Relaxed structures: P63/mmc Mg(0001) on R-3c Ni3C(10-14)

11 cells of Mg(0001) on 3 of Ni3C(10-14), with [5-4-10] along [3-2-1-1]; the film is strained by +0.1% and −2.0% in the plane and +0.5% along its normal. The learned potential PET-MAD placed the film on the substrate, for up to three pairs of terminations. DFT then relaxed up to 6 Å on each side of the interface, with the rest of the substrate held and the rest of the film rigid, and the same atoms of each slab alone.

The interface (C30Mg55Ni90), relaxed in r2SCAN+rVV10:
175
Lattice="4.548 6.7619 0 -9.096 6.7619 0 0 0 38.4" pbc="T T F"
C -2.329 5.019 7.445
C 2.219 5.019 7.445
C -6.767 8.398 7.445
C -2.219 8.398 7.445
C 2.329 8.398 7.445
C -2.329 11.781 7.445
Ni -1.612 3.353 7.58
Ni -7.488 6.735 7.581
Ni -2.941 6.735 7.581
Ni 1.607 6.735 7.581
Ni -6.16 10.115 7.58
Ni -1.612 10.115 7.58
Ni -0.725 0.936 8.23
Ni -3.819 4.316 8.231
Ni 0.729 4.316 8.231
Ni -5.273 7.698 8.23
Ni -0.725 7.698 8.23
Ni -3.819 11.078 8.231
Ni -6.049 5.388 9.048
Ni -1.501 5.388 9.048
Ni 3.047 5.388 9.048
Ni -7.592 8.766 9.051
Ni -3.044 8.766 9.051
Ni 1.504 8.766 9.051
C 0 1.304 9.9
Ni -0.789 2.994 9.93
C -4.548 4.684 9.899
C 0 4.684 9.899
Ni -8.308 6.374 9.933
Ni -3.76 6.374 9.933
Ni 0.788 6.374 9.933
C -4.548 8.066 9.9
C 0.001 8.066 9.9
Ni -5.337 9.756 9.93
Ni -0.789 9.756 9.93
C -4.548 11.446 9.899
Ni -3.014 3.985 10.702
Ni 1.534 3.985 10.702
Ni -6.08 7.365 10.703
Ni -1.532 7.365 10.703
Ni 3.016 7.365 10.703
Ni -3.014 10.747 10.702
Ni 0.742 1.667 11.574
Ni -5.29 5.046 11.574
Ni -0.742 5.046 11.574
Ni -3.806 8.429 11.574
Ni 0.742 8.429 11.574
Ni -5.29 11.808 11.574
Ni -1.481 2.656 12.372
C -2.274 4.347 12.372
C 2.274 4.347 12.372
Ni -7.615 6.037 12.372
Ni -3.067 6.037 12.372
Ni 1.481 6.037 12.372
C -6.822 7.728 12.372
C -2.274 7.728 12.372
C 2.274 7.728 12.372
Ni -6.029 9.418 12.372
Ni -1.481 9.418 12.372
C -2.274 11.109 12.372
Ni -3.808 3.653 13.18
Ni 0.741 3.653 13.18
Ni -5.288 7.034 13.18
Ni -0.74 7.034 13.18
Ni 3.807 7.034 13.18
Ni -3.808 10.415 13.18
Ni -6.088 4.707 14.046
Ni -1.533 4.711 14.038
Ni -3.029 8.096 14.043
Ni 1.526 8.091 14.034
Ni 3.026 4.698 14.052
Ni -7.575 8.062 14.051
Ni -0.787 2.299 14.847
C -4.552 4.01 14.845
C -0.001 3.994 14.828
Ni -3.769 5.701 14.828
Ni 0.777 5.691 14.833
C -0.007 7.391 14.832
Ni -5.329 9.07 14.845
Ni -0.793 9.088 14.848
C -0.016 0.607 14.871
C -4.553 7.385 14.869
C -4.534 10.753 14.867
Ni -3.773 12.444 14.876
Ni -3.002 3.333 15.64
Ni 1.538 3.296 15.627
Ni -1.56 6.736 15.625
Ni -6.103 6.701 15.666
Ni 2.974 6.702 15.659
Ni -2.986 10.091 15.7
Ni -0.746 4.349 16.471
Ni -5.302 4.402 16.496
Ni -8.367 7.714 16.545
Ni -3.789 7.783 16.529
Ni 0.756 7.771 16.463
Ni -5.311 11.055 16.534
Ni -1.506 1.962 17.321
C 2.19 3.611 17.323
C -2.275 3.691 17.334
Ni 1.435 5.328 17.325
Ni -3.075 5.394 17.269
C -2.236 7.09 17.324
Ni -6.023 8.698 17.308
C -6.809 7.025 17.378
C 2.235 7.035 17.39
Ni -1.388 8.764 17.424
C -2.237 10.435 17.403
Ni -3.074 12.102 17.368
Ni -3.757 3.05 18.144
Ni 3.73 6.226 18.058
Ni -0.786 6.276 18.067
Ni 0.741 2.899 18.208
Ni -5.272 6.423 18.196
Ni -3.742 9.787 18.221
Ni -1.277 4.037 18.844
Ni 1.128 7.509 18.808
Ni -3 7.454 18.937
Ni -6.072 10.536 18.923
Ni -1.246 10.887 18.901
Ni -7.72 7.287 18.963
Mg -1.069 1.266 19.847
Mg -3.526 5.196 19.842
Mg 1.428 5.341 20.026
Mg -5.055 8.449 19.986
Mg -4.299 11.784 20.07
Mg -1.008 6.813 20.522
Mg -2.356 9.457 20.593
Mg 1.454 2.433 20.727
Mg -6.266 5.99 20.689
Mg 0.674 9.27 20.653
Mg -1.137 3.884 21.257
Mg -3.387 6.825 22.575
Mg 2.042 7.455 22.839
Mg 2.46 4.357 22.983
Mg -4.135 12.988 23.044
Mg -6.176 7.984 23.229
Mg -3.801 9.915 23.242
Mg -5.802 4.88 23.334
Mg -0.921 8.604 23.292
Mg 0.002 2.449 23.447
Mg -2.989 3.773 23.414
Mg -0.397 5.624 23.407
Mg -0.702 0.823 25.864
Mg 1.779 2.667 25.864
Mg -1.115 3.897 25.864
Mg -4.009 5.126 25.864
Mg 1.366 5.741 25.864
Mg -6.903 6.356 25.864
Mg -1.528 6.97 25.864
Mg -4.423 8.2 25.864
Mg 0.952 8.815 25.864
Mg -1.942 10.044 25.864
Mg -4.836 11.273 25.864
Mg -0.007 2.491 28.471
Mg -2.901 3.721 28.471
Mg 2.474 4.335 28.471
Mg -5.796 4.95 28.471
Mg -0.421 5.565 28.471
Mg -3.315 6.794 28.471
Mg 2.06 7.409 28.471
Mg -6.209 8.024 28.471
Mg -0.834 8.639 28.471
Mg -3.728 9.868 28.471
Mg -4.142 12.942 28.471
Mg -0.703 0.824 31.1
Mg 1.777 2.668 31.1
Mg -1.117 3.897 31.1
Mg -4.011 5.127 31.1
Mg 1.364 5.741 31.1
Mg -6.905 6.356 31.1
Mg -1.53 6.971 31.1
Mg -4.424 8.2 31.1
Mg 0.951 8.815 31.1
Mg -1.944 10.044 31.1
Mg -4.838 11.274 31.1

The strained slab of P63/mmc Mg(0001) alone (Mg55), relaxed in r2SCAN+rVV10:
55
Lattice="4.548 6.7619 0 -9.096 6.7619 0 0 0 24" pbc="T T F"
Mg -0.731 0.806 6.745
Mg 1.749 2.65 6.745
Mg -1.145 3.879 6.746
Mg -4.039 5.109 6.746
Mg 1.336 5.724 6.746
Mg -6.933 6.338 6.746
Mg -1.558 6.953 6.745
Mg -4.452 8.182 6.747
Mg 0.923 8.797 6.746
Mg -1.972 10.027 6.746
Mg -4.866 11.256 6.745
Mg -0.036 2.474 9.412
Mg -2.93 3.704 9.413
Mg 2.444 4.318 9.412
Mg -5.824 4.933 9.413
Mg -0.449 5.548 9.412
Mg -3.343 6.778 9.412
Mg 2.031 7.392 9.412
Mg -6.238 8.007 9.412
Mg -0.863 8.621 9.412
Mg -3.757 9.851 9.412
Mg -4.171 12.924 9.412
Mg -0.73 0.803 11.997
Mg 1.75 2.647 11.997
Mg -1.144 3.877 11.997
Mg -4.038 5.106 11.997
Mg 1.337 5.721 11.997
Mg -6.932 6.335 11.997
Mg -1.557 6.95 11.997
Mg -4.451 8.18 11.997
Mg 0.924 8.794 11.997
Mg -1.971 10.024 11.997
Mg -4.865 11.253 11.997
Mg -0.036 2.471 14.604
Mg -2.93 3.7 14.604
Mg 2.445 4.315 14.604
Mg -5.824 4.93 14.604
Mg -0.449 5.545 14.604
Mg -3.344 6.774 14.604
Mg 2.031 7.389 14.604
Mg -6.238 8.004 14.604
Mg -0.863 8.618 14.604
Mg -3.757 9.848 14.604
Mg -4.17 12.921 14.604
Mg -0.732 0.803 17.233
Mg 1.749 2.647 17.233
Mg -1.145 3.877 17.233
Mg -4.04 5.106 17.233
Mg 1.335 5.721 17.233
Mg -6.934 6.336 17.233
Mg -1.559 6.95 17.233
Mg -4.453 8.18 17.233
Mg 0.922 8.795 17.233
Mg -1.972 10.024 17.233
Mg -4.867 11.254 17.233

The interface (C30Mg55Ni90), relaxed in r2SCAN+rVV10:
175
Lattice="4.548 6.7619 0 -9.096 6.7619 0 0 0 38.4" pbc="T T F"
Ni -6.129 5.391 7.607
Ni -1.581 5.391 7.607
Ni 2.967 5.391 7.607
Ni -7.511 8.771 7.607
Ni -2.963 8.771 7.607
Ni 1.585 8.771 7.607
C 0.004 1.336 8.084
C -4.551 4.717 8.086
C -0.003 4.717 8.086
C -4.544 8.098 8.084
C 0.004 8.098 8.084
C -4.551 11.479 8.086
Ni -0.744 3.026 8.216
Ni -8.351 6.407 8.215
Ni -3.803 6.407 8.215
Ni 0.745 6.407 8.215
Ni -5.293 9.788 8.216
Ni -0.744 9.788 8.216
Ni -3.048 4.032 8.934
Ni 1.5 4.032 8.934
Ni -6.044 7.412 8.935
Ni -1.496 7.412 8.935
Ni 3.052 7.412 8.935
Ni -3.048 10.793 8.934
Ni 0.706 1.657 9.86
Ni -5.252 5.037 9.861
Ni -0.704 5.037 9.861
Ni -3.842 8.419 9.86
Ni 0.706 8.419 9.86
Ni -5.252 11.799 9.861
Ni -1.504 2.677 10.64
C -2.27 4.371 10.617
C 2.278 4.371 10.617
Ni -7.594 6.058 10.639
Ni -3.046 6.058 10.639
Ni 1.502 6.058 10.639
C -6.825 7.751 10.618
C -2.277 7.751 10.618
C 2.271 7.751 10.618
Ni -6.052 9.439 10.64
Ni -1.504 9.439 10.64
C -2.27 11.133 10.617
Ni -3.797 3.665 11.434
Ni 0.751 3.665 11.434
Ni -5.298 7.046 11.434
Ni -0.75 7.046 11.434
Ni 3.798 7.046 11.434
Ni -3.797 10.427 11.434
Ni -6.081 4.719 12.296
Ni -1.533 4.719 12.296
Ni 3.014 4.719 12.296
Ni -7.562 8.1 12.296
Ni -3.014 8.1 12.296
Ni 1.534 8.1 12.296
C 0 0.644 13.104
Ni -0.793 2.334 13.104
C -4.548 4.025 13.104
C 0 4.025 13.104
Ni -3.755 5.715 13.104
Ni 0.793 5.715 13.104
C -4.548 7.406 13.104
C 0 7.406 13.104
Ni -5.341 9.096 13.104
Ni -0.793 9.096 13.104
C -4.548 10.787 13.104
Ni -3.755 12.477 13.104
Ni -3.009 3.332 13.896
Ni 1.529 3.324 13.916
Ni -6.095 6.715 13.909
Ni -1.531 6.712 13.89
Ni 3.018 6.699 13.907
Ni -3.008 10.104 13.923
Ni -3.805 7.785 14.744
Ni -5.285 4.38 14.774
Ni -0.73 4.402 14.764
Ni -8.364 7.771 14.785
Ni 0.761 7.768 14.76
Ni -5.314 11.133 14.774
C -2.266 7.089 15.549
Ni -1.496 2.003 15.566
C -2.255 3.711 15.563
C 2.255 3.668 15.6
Ni -3.048 5.398 15.573
C -6.86 7.059 15.597
C 2.283 7.059 15.581
Ni -6.062 8.735 15.609
Ni -1.465 8.763 15.612
C -2.245 10.45 15.617
Ni -3.061 12.119 15.615
Ni 1.499 5.368 15.662
Ni -3.795 3.03 16.337
Ni -5.3 6.347 16.302
Ni -0.71 6.42 16.328
Ni 3.842 6.35 16.331
Ni -3.836 9.787 16.325
Ni 0.683 3.028 16.376
Ni -3.168 7.491 17.133
Ni -1.481 4.175 17.223
Ni 1.482 7.466 17.228
Ni -7.61 7.335 17.323
Ni -6.049 10.713 17.285
Ni -1.454 10.744 17.314
Ni -0.744 1.57 17.959
C -4.588 6.701 17.976
C -0.045 6.814 18.029
C -4.504 10.015 18.033
C -0.109 3.326 18.116
C -4.357 3.425 18.053
C -4.604 13.374 18.086
Ni -3.672 5.113 18.159
Ni 0.592 5.085 18.22
Ni -5.37 8.376 18.155
Ni -0.599 8.579 18.292
Ni -3.811 11.726 18.311
Ni 2.869 5.939 18.589
Ni -6.081 5.957 18.649
Ni -1.701 6.476 18.633
Ni -2.745 2.747 18.654
Ni 1.494 2.708 18.672
Ni -2.957 9.306 18.685
Mg 1.149 7.284 19.997
Mg -4.144 6.716 20.219
Mg -1.526 4.856 20.339
Mg -7.056 7.644 20.29
Mg -4.941 9.769 20.293
Mg -0.699 2.157 20.407
Mg -4.199 3.583 20.414
Mg 1.543 4.361 20.538
Mg -2.369 11.219 20.494
Mg -1.722 8.194 20.636
Mg -4.947 12.747 20.637
Mg -2.733 2.086 22.857
Mg -6.049 6.325 22.944
Mg -0.264 3.901 23.045
Mg -3.162 5.181 23.007
Mg -0.596 6.917 23.037
Mg -3.631 8.219 23.01
Mg -6.478 9.437 22.998
Mg 0.2 0.835 23.067
Mg 2.249 5.808 23.09
Mg -1.094 10.016 23.082
Mg -4.019 11.254 23.107
Mg -0.936 2.228 25.623
Mg -3.831 3.458 25.623
Mg 1.544 4.072 25.623
Mg -1.35 5.302 25.623
Mg -4.244 6.531 25.623
Mg 1.131 7.146 25.623
Mg -7.138 7.761 25.623
Mg -1.763 8.375 25.623
Mg -4.657 9.605 25.623
Mg -2.177 11.449 25.623
Mg -5.071 12.678 25.623
Mg 0.171 0.823 28.23
Mg -2.723 2.052 28.23
Mg -0.242 3.896 28.23
Mg -3.136 5.126 28.23
Mg 2.239 5.741 28.23
Mg -6.03 6.355 28.23
Mg -0.656 6.97 28.23
Mg -3.55 8.199 28.23
Mg -6.444 9.429 28.23
Mg -1.069 10.044 28.23
Mg -3.963 11.273 28.23
Mg -0.938 2.229 30.858
Mg -3.832 3.458 30.858
Mg 1.543 4.073 30.858
Mg -1.352 5.302 30.858
Mg -4.246 6.532 30.858
Mg 1.129 7.146 30.858
Mg -7.14 7.761 30.858
Mg -1.765 8.376 30.858
Mg -4.659 9.605 30.858
Mg -2.178 11.449 30.858
Mg -5.073 12.679 30.858

The interface (C30Mg55Ni90), relaxed in r2SCAN+rVV10:
175
Lattice="4.548 6.7619 0 -9.096 6.7619 0 0 0 38.4" pbc="T T F"
Ni -1.069 0.908 7.404
Ni -3.477 4.288 7.403
Ni 1.071 4.288 7.403
Ni -5.616 7.67 7.404
Ni -1.069 7.67 7.404
Ni -3.477 11.05 7.403
Ni -6.071 5.443 8.122
Ni -1.523 5.443 8.122
Ni 3.025 5.443 8.122
Ni -7.571 8.824 8.123
Ni -3.023 8.824 8.123
Ni 1.525 8.824 8.123
C 0.007 1.329 8.767
Ni -0.824 3.028 8.838
C -4.553 4.71 8.766
C -0.005 4.71 8.766
Ni -8.271 6.408 8.837
Ni -3.723 6.408 8.837
Ni 0.825 6.408 8.837
C -4.541 8.091 8.767
C 0.007 8.091 8.767
Ni -5.372 9.79 8.838
Ni -0.824 9.79 8.838
C -4.553 11.472 8.766
Ni -3.028 4.005 9.717
Ni 1.52 4.005 9.717
Ni -6.066 7.385 9.718
Ni -1.518 7.385 9.718
Ni 3.03 7.385 9.718
Ni -3.028 10.767 9.717
Ni 0.715 1.656 10.524
Ni -5.263 5.036 10.523
Ni -0.715 5.036 10.523
Ni -3.833 8.418 10.524
Ni 0.715 8.418 10.524
Ni -5.263 11.798 10.523
C -2.256 4.371 11.344
C 2.292 4.371 11.344
C -6.839 7.751 11.344
C -2.292 7.751 11.344
C 2.256 7.751 11.344
C -2.256 11.133 11.344
Ni -1.485 2.671 11.355
Ni -7.613 6.052 11.355
Ni -3.065 6.052 11.355
Ni 1.483 6.052 11.355
Ni -6.032 9.433 11.355
Ni -1.485 9.433 11.355
Ni -3.794 3.661 12.156
Ni 0.754 3.661 12.156
Ni -5.301 7.042 12.156
Ni -0.753 7.042 12.156
Ni 3.795 7.042 12.156
Ni -3.794 10.423 12.156
Ni -6.081 4.719 13.014
Ni -1.533 4.719 13.014
Ni 3.014 4.719 13.014
Ni -7.562 8.1 13.014
Ni -3.014 8.1 13.014
Ni 1.534 8.1 13.014
C 0 0.644 13.822
Ni -0.793 2.334 13.822
C -4.548 4.025 13.822
C 0 4.025 13.822
Ni -3.755 5.715 13.822
Ni 0.793 5.715 13.822
C -4.548 7.406 13.822
C 0 7.406 13.822
Ni -5.341 9.096 13.822
Ni -0.793 9.096 13.822
C -4.548 10.787 13.822
Ni -3.755 12.477 13.822
Ni -3.024 3.326 14.637
Ni 1.527 3.315 14.623
Ni -6.072 6.707 14.64
Ni -1.534 6.689 14.583
Ni 3.023 6.705 14.62
Ni -3.026 10.081 14.628
Ni -5.315 4.387 15.506
Ni -0.748 4.376 15.5
Ni -8.343 7.773 15.496
Ni -3.806 7.772 15.5
Ni 0.748 7.777 15.479
Ni -5.285 11.167 15.486
C -2.259 7.048 16.226
Ni -1.482 2.008 16.294
C -2.28 3.692 16.315
C 2.281 3.694 16.274
Ni -3.084 5.365 16.271
Ni 1.493 5.382 16.273
C -6.812 7.072 16.312
C 2.279 7.078 16.276
Ni -6.024 8.768 16.292
Ni -1.496 8.758 16.286
C -2.311 10.442 16.298
Ni -3.072 12.15 16.291
Ni -0.723 6.374 17.04
Ni -3.805 2.962 17.116
Ni 0.766 3.016 17.12
Ni 3.798 6.435 17.12
Ni -5.296 6.429 17.166
Ni -3.803 9.761 17.186
Ni -2.894 7.301 17.948
Ni 1.466 7.44 17.927
Ni -6.02 10.884 17.914
Ni -1.562 4.074 18.011
Ni -7.58 7.511 17.982
Ni -1.649 10.818 18.003
Ni -3.963 4.992 18.622
Ni -0.752 1.721 18.75
Ni 0.674 5.077 18.737
C -0.053 6.745 18.703
Ni -5.25 8.43 18.662
C -0.127 10.105 18.708
Ni -3.861 11.872 18.667
C 0.014 0.048 18.781
C 0.007 3.382 18.754
Ni -0.795 8.417 18.798
C -4.377 6.805 18.858
C -4.59 10.157 18.881
Mg -2.92 2.522 19.886
Mg 2.659 6.118 19.863
Mg -6.242 6.263 19.901
Mg -6.941 9.791 19.993
Mg -3.268 8.543 20.175
Mg -0.512 3.982 20.82
Mg -3.189 5.605 20.801
Mg -1.024 10.261 20.776
Mg 0.377 0.883 20.864
Mg -0.434 7.041 20.867
Mg -4.096 11.202 20.975
Mg -5.524 8.222 22.678
Mg 2.688 7.576 22.991
Mg -2.263 3.882 23.218
Mg -5.112 5.199 23.228
Mg -5.997 11.285 23.173
Mg 0.702 2.627 23.274
Mg -7.965 6.31 23.342
Mg -2.595 7.015 23.269
Mg -0.081 8.809 23.307
Mg -2.992 9.97 23.309
Mg 0.271 5.691 23.356
Mg 0.018 0.989 25.829
Mg -2.877 2.218 25.829
Mg -0.396 4.063 25.829
Mg -3.29 5.292 25.829
Mg 2.085 5.907 25.829
Mg -6.184 6.521 25.829
Mg -0.809 7.136 25.829
Mg -3.704 8.366 25.829
Mg -6.598 9.595 25.829
Mg -1.223 10.21 25.829
Mg -4.117 11.439 25.829
Mg 0.712 2.657 28.436
Mg -2.182 3.886 28.436
Mg -5.077 5.116 28.436
Mg 0.298 5.731 28.436
Mg -7.971 6.345 28.436
Mg -2.596 6.96 28.436
Mg 2.779 7.575 28.436
Mg -5.49 8.19 28.436
Mg -0.115 8.804 28.436
Mg -3.009 10.034 28.436
Mg -5.903 11.263 28.436
Mg 0.016 0.989 31.064
Mg -2.878 2.219 31.064
Mg -0.398 4.063 31.064
Mg -3.292 5.292 31.064
Mg 2.083 5.907 31.064
Mg -6.186 6.522 31.064
Mg -0.811 7.136 31.064
Mg -3.705 8.366 31.064
Mg -6.599 9.595 31.064
Mg -1.225 10.21 31.064
Mg -4.119 11.44 31.064
